Relaxed structures: I-42d CdSnAs2(101) on P42/mnm SnO2(110)

2 cells of CdSnAs2(101) on 4 of SnO2(110), with [010] along [001]; the film is strained by +4.7% and −0.1% in the plane and −2.3% along its normal. The learned potential PET-MAD placed the film on the substrate, for up to three pairs of terminations. DFT then relaxed up to 6 Å on each side of the interface, with the rest of the substrate held and the rest of the film rigid, and the same atoms of each slab alone.

The interface (40 As, 20 Cd, 96 O and 68 Sn atoms), relaxed in r2SCAN+rVV10:
224
Lattice="6.4097 0 0 0 13.4405 0 0 0 60.48" pbc="T T F"
O 3.204 0 6.525
O 6.409 0 6.525
O 3.204 6.721 6.525
O 6.409 6.721 6.525
O 1.602 2.111 7.698
O 4.807 2.111 7.698
O 1.602 4.6 7.695
O 4.806 4.6 7.695
Sn 1.602 6.716 7.69
Sn 4.807 6.716 7.69
O 1.602 8.831 7.698
O 4.807 8.831 7.698
O 1.602 11.32 7.695
O 4.806 11.32 7.695
Sn 1.602 13.437 7.69
Sn 4.807 13.437 7.69
Sn 3.204 3.356 7.961
Sn 6.409 3.356 7.961
Sn 3.204 10.076 7.961
Sn 6.409 10.076 7.961
O 0.001 6.716 9.138
O 3.206 6.716 9.138
O 0.001 13.437 9.138
O 3.206 13.437 9.138
O -0.001 3.359 9.954
O 3.204 3.359 9.954
O -0.001 10.08 9.954
O 3.204 10.08 9.954
O 1.603 1.313 11.231
O 4.807 1.313 11.231
O 1.602 5.403 11.232
O 4.807 5.403 11.232
Sn 0 6.718 11.184
Sn 3.205 6.718 11.184
O 1.603 8.033 11.231
O 4.807 8.033 11.231
O 1.602 12.123 11.232
O 4.807 12.123 11.232
Sn 0 13.438 11.184
Sn 3.205 13.438 11.184
Sn 1.602 3.358 11.274
Sn 4.807 3.358 11.274
Sn 1.602 10.078 11.274
Sn 4.807 10.078 11.274
O 0 3.36 12.53
O 3.205 3.36 12.53
O 0 10.08 12.53
O 3.205 10.08 12.53
O 0 0 13.278
O 3.205 0 13.278
O 0 6.72 13.278
O 3.205 6.72 13.278
Sn 1.602 0 14.584
Sn 4.807 0 14.584
O 1.602 2.054 14.584
O 4.807 2.054 14.584
Sn 0 3.36 14.584
Sn 3.205 3.36 14.584
O 1.602 4.666 14.584
O 4.807 4.666 14.584
Sn 1.602 6.72 14.584
Sn 4.807 6.72 14.584
O 1.602 8.774 14.584
O 4.807 8.774 14.584
Sn 0 10.08 14.584
Sn 3.205 10.08 14.584
O 1.602 11.386 14.584
O 4.807 11.386 14.584
O 0 0 15.89
O 3.205 0 15.89
O 0 6.72 15.89
O 3.205 6.72 15.89
O 0 3.36 16.638
O 3.205 3.36 16.638
O 0 10.08 16.638
O 3.205 10.08 16.638
Sn 0 0 17.944
Sn 3.205 0 17.944
O 1.602 1.306 17.944
O 4.807 1.306 17.944
Sn 1.602 3.36 17.944
Sn 4.807 3.36 17.944
O 1.602 5.414 17.944
O 4.807 5.414 17.944
Sn 0 6.72 17.944
Sn 3.205 6.72 17.944
O 1.602 8.026 17.944
O 4.807 8.026 17.944
Sn 1.602 10.08 17.944
Sn 4.807 10.08 17.944
O 1.602 12.134 17.944
O 4.807 12.134 17.944
O 0 3.36 19.25
O 3.205 3.36 19.25
O 0 10.08 19.25
O 3.205 10.08 19.25
O 0 0 19.998
O 3.205 0 19.998
O 0 6.72 19.998
O 3.205 6.72 19.998
Sn 4.784 -0.001 21.301
O 1.599 2.055 21.311
O 4.805 2.06 21.336
Sn 0.003 3.367 21.325
Sn 3.195 3.368 21.323
O 1.597 4.685 21.264
O 4.806 4.681 21.302
Sn 1.603 6.72 21.257
Sn 4.804 6.72 21.266
O 1.602 8.755 21.27
O 4.805 8.762 21.324
Sn 0.008 10.08 21.319
Sn 3.194 10.074 21.321
O 1.608 11.383 21.286
O 4.8 11.377 21.334
Sn 1.623 13.438 21.279
O 0.015 13.397 22.522
O 0.006 6.726 22.594
O 3.191 6.715 22.609
O 3.186 13.425 22.662
O 0.021 3.489 23.379
O 3.154 3.47 23.361
O 0.053 10.009 23.366
O 3.147 10.014 23.374
Sn 0 0.01 24.484
O 4.871 1.312 24.526
Sn 3.187 6.706 24.609
Sn 6.403 6.74 24.578
Sn 4.802 10.061 24.609
O 1.529 1.304 24.694
Sn 4.781 3.37 24.66
O 4.866 12.159 24.676
Sn 3.209 0.054 24.798
Sn 1.569 3.356 24.833
O 4.806 5.472 24.849
O 4.788 7.975 24.812
O 1.555 12.186 24.807
O 1.571 5.467 24.898
O 1.602 7.996 24.911
Sn 1.61 10.121 24.884
O 3.23 3.276 25.955
O 6.309 3.328 26.016
O 6.309 10.081 25.979
O 3.313 10.207 25.995
As 3.852 0.325 27.382
Cd 5.01 11.389 27.396
Cd 5.13 2.75 27.883
As 3.656 4.967 28.37
As 0.843 11.094 28.858
Sn 2.057 13.376 29.239
As 3.779 9.002 29.619
As 0.584 2.098 29.726
Sn 5.013 6.728 29.727
Sn 2.15 4.113 30.381
Sn 5.348 10.892 30.647
As 0.664 6.186 31.18
As 3.779 12.953 31.232
Cd 2.24 8.305 31.739
Cd 5.397 1.562 31.804
As 3.681 3.525 32.464
As 0.537 10.196 32.581
Cd 5.353 5.509 33.17
Cd 2.148 12.229 33.17
As 0.556 0.826 33.85
As 3.761 7.546 33.85
Sn 2.135 2.853 34.504
Sn 5.34 9.573 34.504
As 0.604 4.895 35.168
As 3.808 11.615 35.168
Sn 5.341 0.217 35.829
Sn 2.137 6.938 35.829
As 3.76 2.242 36.486
As 0.555 8.963 36.486
Cd 5.352 4.28 37.165
Cd 2.147 11 37.165
As 3.704 6.284 37.832
As 0.499 13.004 37.832
Cd 2.148 1.568 38.498
Cd 5.353 8.288 38.498
As 0.556 3.605 39.178
As 3.761 10.325 39.178
Sn 2.135 5.632 39.832
Sn 5.34 12.352 39.832
As 3.808 0.954 40.496
As 0.604 7.674 40.496
Sn 5.341 2.997 41.158
Sn 2.137 9.717 41.158
As 3.76 5.021 41.814
As 0.555 11.742 41.814
Cd 2.147 0.339 42.493
Cd 5.352 7.059 42.493
As 0.499 2.342 43.16
As 3.704 9.063 43.16
Cd 2.148 4.347 43.827
Cd 5.353 11.067 43.827
As 0.556 6.384 44.506
As 3.761 13.104 44.506
Sn 5.34 1.691 45.161
Sn 2.135 8.411 45.161
As 3.808 3.733 45.825
As 0.604 10.453 45.825
Sn 5.341 5.776 46.486
Sn 2.137 12.496 46.486
As 0.555 1.08 47.143
As 3.76 7.801 47.143
Cd 2.147 3.118 47.822
Cd 5.352 9.838 47.822
As 0.485 5.109 48.507
As 3.733 11.839 48.455
Cd 2.133 7.128 49.13
Cd 5.48 0.263 49.24
As 3.837 2.362 49.76
As 0.576 9.184 49.776
Sn 5.292 4.454 50.515
Sn 2.192 11.197 50.468
As 3.792 6.517 51.131
Sn 1.814 1.879 51.291
As 0.569 13.07 51.411
Sn 5.381 8.568 51.803
As 3.934 10.714 52.416
As 0.371 3.634 52.54
Cd 1.642 5.95 52.594
Cd 2.108 9.227 53.374
As 0.193 7.705 53.936

The strained slab of I-42d CdSnAs2(101) alone (40 As, 20 Cd and 20 Sn atoms), relaxed in r2SCAN+rVV10:
80
Lattice="6.4097 0 0 0 13.4405 0 0 0 40.32" pbc="T T F"
As 3.369 0.908 6.682
Cd 5.285 12.827 7.246
Cd 4.811 2.659 8.049
As 3.562 4.987 8.139
As 0.708 11.362 8.221
Sn 2.16 0.068 8.844
As 3.759 8.993 9.253
Sn 4.971 6.741 9.424
As 0.563 2.112 9.494
Sn 2.062 4.156 10.145
Sn 5.374 10.888 10.176
As 0.623 6.261 10.887
As 3.759 12.895 10.872
Cd 2.256 8.37 11.42
Cd 5.325 1.512 11.518
As 3.653 3.525 12.152
As 0.493 10.229 12.193
Cd 5.33 5.512 12.838
Cd 2.125 12.232 12.838
As 0.533 0.828 13.517
As 3.738 7.549 13.517
Sn 2.112 2.855 14.172
Sn 5.317 9.576 14.172
As 0.58 4.897 14.836
As 3.785 11.618 14.836
Sn 5.318 0.22 15.497
Sn 2.113 6.94 15.497
As 3.737 2.245 16.154
As 0.532 8.965 16.154
Cd 5.329 4.282 16.833
Cd 2.124 11.002 16.833
As 3.681 6.286 17.5
As 0.476 13.006 17.5
Cd 2.125 1.571 18.166
Cd 5.33 8.291 18.166
As 0.533 3.607 18.846
As 3.738 10.328 18.846
Sn 2.112 5.635 19.5
Sn 5.317 12.355 19.5
As 3.785 0.956 20.164
As 0.58 7.676 20.164
Sn 5.318 2.999 20.825
Sn 2.113 9.719 20.825
As 3.737 5.024 21.482
As 0.532 11.744 21.482
Cd 2.124 0.341 22.161
Cd 5.329 7.061 22.161
As 0.476 2.345 22.828
As 3.681 9.065 22.828
Cd 2.125 4.35 23.494
Cd 5.33 11.07 23.494
As 0.533 6.386 24.174
As 3.738 13.107 24.174
Sn 5.317 1.693 24.828
Sn 2.112 8.414 24.828
As 3.785 3.735 25.492
As 0.58 10.456 25.492
Sn 5.318 5.778 26.153
Sn 2.113 12.498 26.153
As 0.532 1.083 26.81
As 3.737 7.803 26.81
Cd 2.124 3.12 27.489
Cd 5.329 9.84 27.489
As 3.71 11.842 28.123
As 0.462 5.111 28.174
Cd 2.11 7.13 28.797
Cd 5.457 0.266 28.907
As 3.813 2.365 29.427
As 0.553 9.187 29.444
Sn 2.169 11.2 30.136
Sn 5.269 4.457 30.183
As 3.769 6.519 30.798
Sn 1.791 1.882 30.958
As 0.546 13.072 31.079
Sn 5.357 8.571 31.471
As 3.911 10.716 32.084
As 0.348 3.636 32.208
Cd 1.619 5.952 32.262
Cd 2.085 9.23 33.042
As 0.169 7.707 33.604
